Relaxed structures from a DFT study of these cases:
- the reaction AlCl3(NH3)* + NH3(g) → AlCl3(NH3)2* at a top Al atom (originally bonded to 3 O) on bare α-Al2O3(0001)
- the reaction AlCl3(NH3)2* + 3 H* (on O) → Al vacancy holding 3 H + AlCl3(NH3)2(g) at a top Al atom (originally bonded to 3 O) on bare α-Al2O3(0001)
- the reaction Al* + 3 HCl(g) + 2 NH3(g) → Al vacancy holding 3 H + AlCl3(NH3)2(g) at a top Al atom (originally bonded to 3 O) on bare α-Al2O3(0001)
- the etch reaction 1/2 Al2O3(s) + 3 HCl(g) + 2 NH3(g) → AlCl3(NH3)2(g) + 1.5 H2O(g) of bulk Al2O3 (R-3c)
- a top Al atom (originally bonded to 3 O) carrying 3 Cl and 1 NH3 (the surface has 3 H on its O atoms) on bare α-Al2O3(0001)
- a top Al atom (originally bonded to 3 O) carrying 3 Cl and 2 NH3 (the surface has 3 H on its O atoms) on bare α-Al2O3(0001)

They can include metastable forms and reference structures, such as a clean host or a free molecule. Learned potentials proposed many of the starting structures, and made any amorphous part.

A slab (56 Al, 3 Cl, 9 H, 2 N and 84 O atoms), relaxed in r2SCAN+rVV10 with the first 35 atoms held:
154
Lattice="12.5758 0 0 -6.2879 10.891 0 0 0 27.5" pbc="T T F"
Al 0.001 0 6
Al 8.085 1.556 6
Al 3.594 3.112 6
Al -0.897 4.668 6
Al 7.187 6.224 6
Al 2.696 7.78 6
Al -1.796 9.335 6
O 11.002 0.59 6.137
O 1.299 1.069 6.137
O 3.871 1.453 6.137
O 6.511 2.146 6.137
O 9.383 2.625 6.137
O -0.621 3.009 6.137
O 2.019 3.702 6.137
O 4.892 4.181 6.137
O 7.464 4.565 6.137
O -2.472 5.258 6.137
O 0.401 5.737 6.137
O 2.972 6.121 6.137
O 5.612 6.814 6.137
O -4.091 7.293 6.137
O -1.519 7.677 6.137
O 1.121 8.369 6.137
O 3.994 8.848 6.137
O 6.565 9.233 6.137
O -3.37 9.925 6.137
O -0.498 10.404 6.137
O 2.074 10.789 6.137
Al 5.391 1.038 7.002
Al 0.899 2.594 7.002
Al 8.984 4.149 7.002
Al 4.492 5.705 7.002
Al 0.001 7.261 7.002
Al -4.491 8.817 7.002
Al 3.594 10.373 7.002
Al 2.7 0.515 7.282
Al 10.773 2.077 7.282
Al 6.291 3.631 7.287
Al 1.801 5.191 7.282
Al -2.695 6.742 7.285
Al 5.387 8.295 7.285
Al 0.899 9.855 7.286
O 4.271 0.065 8.28
O 6.794 0.561 8.282
O 9.597 0.931 8.276
O -0.209 1.612 8.283
O 2.299 2.123 8.279
O 5.109 2.485 8.272
O 7.878 3.18 8.28
O 10.4 3.669 8.294
O 0.606 4.047 8.281
O 3.365 4.715 8.295
O 5.887 5.225 8.279
O 8.701 5.604 8.288
O -1.115 6.29 8.278
O 1.397 6.783 8.276
O 4.199 7.152 8.278
O 6.975 7.85 8.279
O -3.09 8.349 8.281
O -0.287 8.711 8.275
O 2.479 9.393 8.281
O 4.995 9.889 8.28
O -4.785 10.286 8.299
Al 8.087 1.561 9.172
Al 3.621 3.094 9.173
Al -0.899 4.692 9.188
Al 7.179 6.224 9.172
Al 2.691 7.77 9.179
Al -1.787 9.343 9.175
Al 6.265 10.878 9.19
Al 0.899 2.6 9.489
Al 5.404 1.036 9.616
Al 8.981 4.147 9.625
Al 4.481 5.707 9.616
Al 0.006 7.269 9.584
Al -4.487 8.82 9.575
Al 3.579 10.36 9.582
O 8.372 0.105 10.474
O 11.174 0.461 10.463
O 1.12 1.067 10.545
O 3.882 1.677 10.463
O 6.699 2.059 10.467
O 9.203 2.515 10.47
O -0.561 3.183 10.513
O 2.115 3.552 10.543
O 4.694 4.06 10.463
O 7.466 4.789 10.477
O -2.272 5.128 10.483
O 0.205 5.657 10.485
O 2.955 6.328 10.462
O 5.797 6.711 10.453
O 8.305 7.204 10.478
O -1.508 7.881 10.476
O 1.287 8.259 10.486
O 3.808 8.752 10.474
O 6.594 9.454 10.5
O -3.208 9.814 10.49
O -0.684 10.29 10.454
Al -2.687 6.734 11.433
Al 2.746 0.529 11.506
Al 10.747 2.047 11.451
Al 6.283 3.646 11.459
Al 1.802 5.206 11.52
Al 5.376 8.272 11.484
Al 0.889 9.876 11.479
Al 12.561 0.004 11.805
Al 8.079 1.57 11.751
Al 3.651 3.119 11.77
Al -0.928 4.694 11.794
Al 7.152 6.193 11.751
Al 2.7 7.771 11.758
Al -1.789 9.347 11.76
Al 0.9 2.601 12.106
O 6.95 0.476 12.595
O 9.596 1.133 12.629
O -0.407 1.563 12.582
O 2.473 2.031 12.609
O 7.699 3.121 12.624
O 10.5 3.547 12.602
H 8.466 3.724 12.631
O 0.609 4.235 12.602
O 3.23 4.65 12.606
O 6.019 5.113 12.607
O 8.714 5.76 12.574
O 1.575 6.678 12.65
O 4.216 7.344 12.594
O 6.792 7.73 12.625
O -2.921 8.214 12.615
Al -4.496 8.827 12.64
O -0.28 8.934 12.632
O 2.285 9.299 12.621
O 5.158 9.774 12.635
O -4.759 10.492 12.625
O -2.167 10.876 12.6
O 5.142 2.666 12.685
O -1.315 6.212 12.651
Al -0.001 7.275 12.75
Al 3.58 10.362 12.772
Al 5.404 0.996 13.113
Al 4.482 5.731 13.097
H -1.792 3.211 13.457
H 8.935 6.029 13.467
H 2.874 2.432 14.208
H 6.999 3.432 14.169
H 2.521 3.845 14.928
N 3.031 2.977 15.093
N 6.727 3.656 15.157
H 6.949 4.639 15.29
Cl 5.338 1.006 15.375
Cl 4.476 5.655 15.354
Al 4.871 3.306 15.644
H 2.561 2.475 15.843
H 7.336 3.111 15.763
Cl 4.839 3.327 17.776

A slab (56 Al, 3 Cl, 9 H, 2 N and 84 O atoms), relaxed in r2SCAN+rVV10 with the first 35 atoms held:
154
Lattice="12.5758 0 0 -6.2879 10.891 0 0 0 27.5" pbc="T T F"
Al 0.001 0 6
Al 8.085 1.556 6
Al 3.594 3.112 6
Al -0.897 4.668 6
Al 7.187 6.224 6
Al 2.696 7.78 6
Al -1.796 9.335 6
O 11.002 0.59 6.137
O 1.299 1.069 6.137
O 3.871 1.453 6.137
O 6.511 2.146 6.137
O 9.383 2.625 6.137
O -0.621 3.009 6.137
O 2.019 3.702 6.137
O 4.892 4.181 6.137
O 7.464 4.565 6.137
O -2.472 5.258 6.137
O 0.401 5.737 6.137
O 2.972 6.121 6.137
O 5.612 6.814 6.137
O -4.091 7.293 6.137
O -1.519 7.677 6.137
O 1.121 8.369 6.137
O 3.994 8.848 6.137
O 6.565 9.233 6.137
O -3.37 9.925 6.137
O -0.498 10.404 6.137
O 2.074 10.789 6.137
Al 5.391 1.038 7.002
Al 0.899 2.594 7.002
Al 8.984 4.149 7.002
Al 4.492 5.705 7.002
Al 0.001 7.261 7.002
Al -4.491 8.817 7.002
Al 3.594 10.373 7.002
Al 2.7 0.514 7.282
Al 10.774 2.077 7.282
Al 6.291 3.632 7.286
Al 1.802 5.191 7.282
Al -2.696 6.744 7.286
Al 5.388 8.294 7.285
Al 0.898 9.854 7.284
O 4.274 0.066 8.277
O 6.796 0.56 8.278
O 9.597 0.932 8.275
O -0.21 1.612 8.287
O 2.298 2.124 8.281
O 5.11 2.485 8.271
O 7.879 3.179 8.278
O 10.4 3.67 8.296
O 0.604 4.045 8.282
O 3.364 4.714 8.295
O 5.888 5.226 8.279
O 8.701 5.604 8.29
O -1.115 6.291 8.278
O 1.397 6.782 8.275
O 4.2 7.151 8.278
O 6.976 7.851 8.281
O -3.09 8.349 8.281
O -0.286 8.711 8.274
O 2.479 9.392 8.28
O 4.992 9.89 8.277
O -4.785 10.289 8.297
Al 8.087 1.562 9.163
Al 3.622 3.094 9.173
Al -0.901 4.696 9.183
Al 7.181 6.226 9.177
Al 2.692 7.768 9.178
Al -1.789 9.343 9.172
Al 6.265 10.873 9.188
Al 0.897 2.6 9.49
Al 5.402 1.034 9.613
Al 8.983 4.154 9.624
Al 4.486 5.707 9.616
Al 0.005 7.27 9.585
Al -4.484 8.821 9.589
Al 3.581 10.356 9.579
O 8.372 0.101 10.47
O 11.171 0.462 10.462
O 3.883 1.678 10.463
O 6.699 2.053 10.461
O 9.201 2.517 10.472
O -0.57 3.185 10.519
O 2.112 3.55 10.548
O 4.694 4.059 10.461
O 7.464 4.778 10.474
O -2.272 5.13 10.492
O 0.209 5.653 10.479
O 2.957 6.326 10.463
O 5.802 6.707 10.456
O 8.309 7.201 10.485
O -1.505 7.886 10.474
O 1.292 8.256 10.483
O 3.811 8.75 10.473
O 6.587 9.464 10.489
O -3.197 9.828 10.475
O -0.677 10.292 10.451
O 1.119 1.072 10.557
Al 10.743 2.042 11.438
Al 2.748 0.523 11.507
Al 6.287 3.643 11.451
Al 1.806 5.205 11.522
Al -2.684 6.763 11.458
Al 5.388 8.272 11.481
Al 0.891 9.864 11.476
Al 8.067 1.54 11.734
Al 12.565 0.001 11.806
Al 3.655 3.115 11.77
Al -0.915 4.701 11.777
Al 7.171 6.183 11.762
Al 2.708 7.768 11.757
Al -1.781 9.364 11.752
Al 0.905 2.597 12.105
O 6.949 0.46 12.593
O 9.594 1.136 12.622
O -0.416 1.572 12.58
O 2.476 2.027 12.614
O 7.7 3.088 12.625
H 8.548 3.557 12.594
O 10.468 3.582 12.625
O 0.607 4.231 12.602
O 3.235 4.648 12.607
O 6.031 5.103 12.609
O 8.722 5.876 12.62
O -1.302 6.211 12.646
O 1.578 6.678 12.649
O 4.224 7.342 12.59
O 6.795 7.733 12.618
O -2.901 8.253 12.611
O -0.274 8.933 12.629
O 2.291 9.297 12.619
O 5.161 9.776 12.638
O -4.758 10.479 12.629
O -2.161 10.886 12.601
O 5.152 2.667 12.68
Al -4.486 8.813 12.74
Al 0.004 7.278 12.768
Al 3.583 10.364 12.769
Al 5.412 0.999 13.117
H 9.155 5.162 13.085
Al 4.493 5.729 13.091
H -1.784 3.215 13.454
H 2.888 2.436 14.214
H 7.007 3.442 14.18
H 2.536 3.855 14.921
N 3.045 2.988 15.095
N 6.739 3.687 15.161
H 6.959 4.674 15.269
Cl 5.363 1.027 15.378
Cl 4.477 5.669 15.35
Al 4.883 3.329 15.65
H 2.574 2.493 15.849
H 7.35 3.158 15.779
Cl 4.849 3.344 17.781

A slab (56 Al, 3 Cl, 9 H, 2 N and 84 O atoms), relaxed in r2SCAN+rVV10 with the first 35 atoms held:
154
Lattice="12.5758 0 0 -6.2879 10.891 0 0 0 27.5" pbc="T T F"
Al 0.001 0 6
Al 8.085 1.556 6
Al 3.594 3.112 6
Al -0.897 4.668 6
Al 7.187 6.224 6
Al 2.696 7.78 6
Al -1.796 9.335 6
O 11.002 0.59 6.137
O 1.299 1.069 6.137
O 3.871 1.453 6.137
O 6.511 2.146 6.137
O 9.383 2.625 6.137
O -0.621 3.009 6.137
O 2.019 3.702 6.137
O 4.892 4.181 6.137
O 7.464 4.565 6.137
O -2.472 5.258 6.137
O 0.401 5.737 6.137
O 2.972 6.121 6.137
O 5.612 6.814 6.137
O -4.091 7.293 6.137
O -1.519 7.677 6.137
O 1.121 8.369 6.137
O 3.994 8.848 6.137
O 6.565 9.233 6.137
O -3.37 9.925 6.137
O -0.498 10.404 6.137
O 2.074 10.789 6.137
Al 5.391 1.038 7.002
Al 0.899 2.594 7.002
Al 8.984 4.149 7.002
Al 4.492 5.705 7.002
Al 0.001 7.261 7.002
Al -4.491 8.817 7.002
Al 3.594 10.373 7.002
Al 2.698 0.513 7.283
Al 10.774 2.075 7.28
Al 6.289 3.63 7.287
Al 1.803 5.192 7.285
Al -2.694 6.744 7.282
Al 5.387 8.296 7.284
Al 0.898 9.854 7.286
O 4.269 0.072 8.287
O 6.793 0.562 8.281
O 9.594 0.93 8.274
O -0.211 1.61 8.282
O 2.306 2.114 8.291
O 5.098 2.485 8.286
O 7.88 3.177 8.272
O 10.409 3.668 8.296
O 0.61 4.041 8.279
O 3.372 4.712 8.311
O 5.885 5.224 8.283
O 8.712 5.609 8.271
O -1.11 6.291 8.275
O 1.399 6.782 8.275
O 4.197 7.152 8.277
O 6.973 7.854 8.273
O -3.091 8.35 8.275
O -0.288 8.711 8.273
O 2.474 9.394 8.284
O 4.987 9.889 8.278
O -4.79 10.287 8.296
Al 8.09 1.562 9.168
Al 3.609 3.092 9.21
Al -0.886 4.698 9.186
Al 7.194 6.241 9.159
Al 2.689 7.769 9.181
Al -1.794 9.338 9.169
Al 6.256 10.873 9.191
Al 0.901 2.59 9.482
Al 5.398 1.027 9.617
Al 9.017 4.15 9.608
Al 4.485 5.71 9.615
Al 0 7.269 9.587
Al -4.493 8.826 9.588
Al 3.568 10.36 9.585
O 7.493 4.817 10.398
O 5.799 6.712 10.446
O -0.686 10.284 10.449
O 8.354 0.111 10.48
O 11.153 0.461 10.468
O 1.108 1.051 10.539
O 3.921 1.682 10.547
O 6.676 2.07 10.453
O 9.188 2.515 10.461
O -0.547 3.169 10.527
O 2.128 3.539 10.531
O 4.708 4.027 10.505
O -2.255 5.127 10.477
O 0.218 5.648 10.472
O 2.961 6.321 10.465
O 8.303 7.214 10.475
O -1.514 7.879 10.475
O 1.283 8.254 10.488
O 3.799 8.748 10.475
O 6.571 9.458 10.488
O -3.206 9.825 10.469
Al 6.37 3.726 11.284
Al 2.721 0.502 11.51
Al 10.717 2.052 11.468
Al 1.809 5.194 11.514
Al -2.697 6.731 11.475
Al 5.375 8.269 11.48
Al 0.875 9.874 11.475
Al -1.803 9.335 11.74
Al 8.045 1.577 11.762
Al -0.912 4.704 11.79
Al 7.174 6.2 11.755
Al 2.699 7.771 11.762
Al 6.255 10.88 11.805
Al 3.654 3.076 11.865
Al 0.851 2.595 12.067
O 7.604 3.134 12.498
O 6.005 5.072 12.518
O 6.904 0.481 12.595
O 9.56 1.146 12.641
O -0.434 1.548 12.582
O 2.407 1.999 12.59
O 10.489 3.577 12.585
O 0.618 4.229 12.594
O 3.229 4.635 12.604
O 8.709 5.8 12.584
O -1.294 6.216 12.639
O 1.577 6.674 12.648
O 4.215 7.335 12.595
O 6.779 7.722 12.627
O -2.923 8.222 12.609
O -0.29 8.941 12.634
O 2.273 9.304 12.621
O 5.136 9.768 12.639
O -4.781 10.458 12.63
O -2.197 10.849 12.592
H 8.936 4.867 12.714
Al 0.006 7.283 12.76
Al -4.5 8.797 12.756
Al 3.564 10.376 12.769
Al 4.499 5.716 13.061
O 4.934 2.595 13.24
Al 5.375 0.858 13.258
H 7.449 3.287 13.442
H -1.888 3.283 13.477
H 2.626 2.286 14.178
H 2.373 3.677 14.989
N 2.877 2.794 15.068
Al 4.855 3.043 15.059
Cl 4.503 5.437 15.282
Cl 5.121 0.603 15.469
Cl 7.053 3.315 15.454
H 2.483 2.267 15.839
N 4.754 3.141 17.167
H 5.344 3.92 17.441
H 5.18 2.302 17.548
H 3.847 3.268 17.604

A slab (56 Al, 3 Cl, 9 H, 2 N and 84 O atoms), relaxed in r2SCAN+rVV10 with the first 35 atoms held:
154
Lattice="12.5758 0 0 -6.2879 10.891 0 0 0 27.5" pbc="T T F"
Al 0.001 0 6
Al 8.085 1.556 6
Al 3.594 3.112 6
Al -0.897 4.668 6
Al 7.187 6.224 6
Al 2.696 7.78 6
Al -1.796 9.335 6
O 11.002 0.59 6.137
O 1.299 1.069 6.137
O 3.871 1.453 6.137
O 6.511 2.146 6.137
O 9.383 2.625 6.137
O -0.621 3.009 6.137
O 2.019 3.702 6.137
O 4.892 4.181 6.137
O 7.464 4.565 6.137
O -2.472 5.258 6.137
O 0.401 5.737 6.137
O 2.972 6.121 6.137
O 5.612 6.814 6.137
O -4.091 7.293 6.137
O -1.519 7.677 6.137
O 1.121 8.369 6.137
O 3.994 8.848 6.137
O 6.565 9.233 6.137
O -3.37 9.925 6.137
O -0.498 10.404 6.137
O 2.074 10.789 6.137
Al 5.391 1.038 7.002
Al 0.899 2.594 7.002
Al 8.984 4.149 7.002
Al 4.492 5.705 7.002
Al 0.001 7.261 7.002
Al -4.491 8.817 7.002
Al 3.594 10.373 7.002
Al 2.7 0.513 7.282
Al 10.774 2.078 7.282
Al 6.291 3.632 7.286
Al 1.8 5.192 7.282
Al -2.696 6.743 7.289
Al 5.389 8.295 7.285
Al 0.898 9.854 7.284
O 4.274 0.065 8.279
O 6.795 0.559 8.277
O 9.597 0.931 8.274
O -0.208 1.61 8.285
O 2.3 2.121 8.279
O 5.108 2.486 8.271
O 7.878 3.18 8.275
O 10.402 3.669 8.296
O 0.605 4.045 8.28
O 3.365 4.716 8.294
O 5.888 5.228 8.28
O 8.701 5.602 8.293
O -1.115 6.291 8.279
O 1.397 6.784 8.274
O 4.201 7.153 8.279
O 6.973 7.849 8.284
O -3.091 8.348 8.283
O -0.288 8.712 8.277
O 2.478 9.395 8.279
O 4.993 9.891 8.278
O -4.784 10.287 8.299
Al 8.087 1.564 9.156
Al 3.619 3.095 9.169
Al -0.9 4.694 9.186
Al 7.182 6.225 9.181
Al 2.69 7.773 9.175
Al -1.79 9.341 9.178
Al 6.265 10.873 9.189
Al 0.9 2.598 9.486
Al 5.402 1.033 9.609
Al 8.984 4.152 9.633
Al 4.484 5.711 9.611
Al 0 7.272 9.588
Al -4.483 8.816 9.59
Al 3.582 10.363 9.58
O 6.7 2.056 10.448
O 8.372 0.106 10.47
O 11.172 0.464 10.468
O 3.885 1.676 10.465
O 9.203 2.514 10.465
O -0.551 3.181 10.518
O 2.123 3.55 10.533
O 4.696 4.065 10.461
O 7.45 4.773 10.477
O -2.267 5.127 10.49
O 0.215 5.653 10.475
O 2.957 6.332 10.458
O 5.797 6.698 10.471
O 8.305 7.199 10.486
O -1.509 7.884 10.483
O 1.288 8.263 10.484
O 3.811 8.756 10.471
O 6.588 9.46 10.492
O -3.198 9.824 10.484
O -0.68 10.296 10.459
O 1.124 1.068 10.554
Al 6.275 3.636 11.433
Al 2.746 0.52 11.508
Al 10.747 2.059 11.463
Al 1.805 5.211 11.509
Al -2.692 6.734 11.488
Al 5.389 8.274 11.48
Al 0.888 9.879 11.48
Al 8.094 1.565 11.717
Al 2.701 7.782 11.748
Al 12.566 0 11.806
Al 3.643 3.117 11.758
Al -0.903 4.706 11.787
Al 7.176 6.18 11.77
Al -1.788 9.348 11.759
Al 0.897 2.597 12.097
O 6.955 0.491 12.595
O 9.594 1.14 12.632
O -0.406 1.56 12.588
O 2.472 2.029 12.608
O 7.712 3.121 12.573
O -2.061 3.574 12.597
O 0.628 4.234 12.597
O 3.23 4.648 12.591
O 8.715 5.797 12.619
O -1.286 6.217 12.645
O 1.584 6.685 12.645
O 4.218 7.359 12.584
O 6.795 7.725 12.628
O -2.912 8.23 12.621
O -0.274 8.945 12.638
O 2.288 9.308 12.617
O 5.164 9.773 12.639
O -4.756 10.476 12.63
O -2.166 10.877 12.616
O 5.137 2.677 12.674
H 8.942 4.858 12.706
O 6.022 5.106 12.662
Al -4.491 8.811 12.737
Al 0.011 7.288 12.767
Al 3.588 10.368 12.76
Al 5.403 1.009 13.097
Al 4.456 5.748 13.081
H 7.396 2.9 13.445
H -1.807 3.264 13.47
H 2.852 2.447 14.184
H 6.584 4.447 14.266
H 2.404 3.822 14.923
N 2.961 2.983 15.087
N 6.561 4.062 15.241
Cl 4.243 5.743 15.344
Cl 5.44 1.191 15.379
H 7.3 3.376 15.373
Al 4.752 3.424 15.699
H 2.495 2.438 15.811
H 6.775 4.846 15.853
Cl 4.692 3.422 17.823

A molecule (1 Al, 3 Cl, 6 H and 2 N atoms), relaxed in r2SCAN+rVV10:
12
pbc="F F F"
Al 0 -0.001 -0.001
Cl -0.814 1.032 1.734
Cl 1.438 1.003 -1.29
Cl -0.624 -2.037 -0.446
N 1.534 -0.721 1.149
H 2.154 -1.306 0.597
H 1.178 -1.278 1.918
H 2.082 0.04 1.537
N -1.534 0.722 -1.148
H -2.43 0.406 -0.791
H -1.448 0.404 -2.109
H -1.536 1.736 -1.151
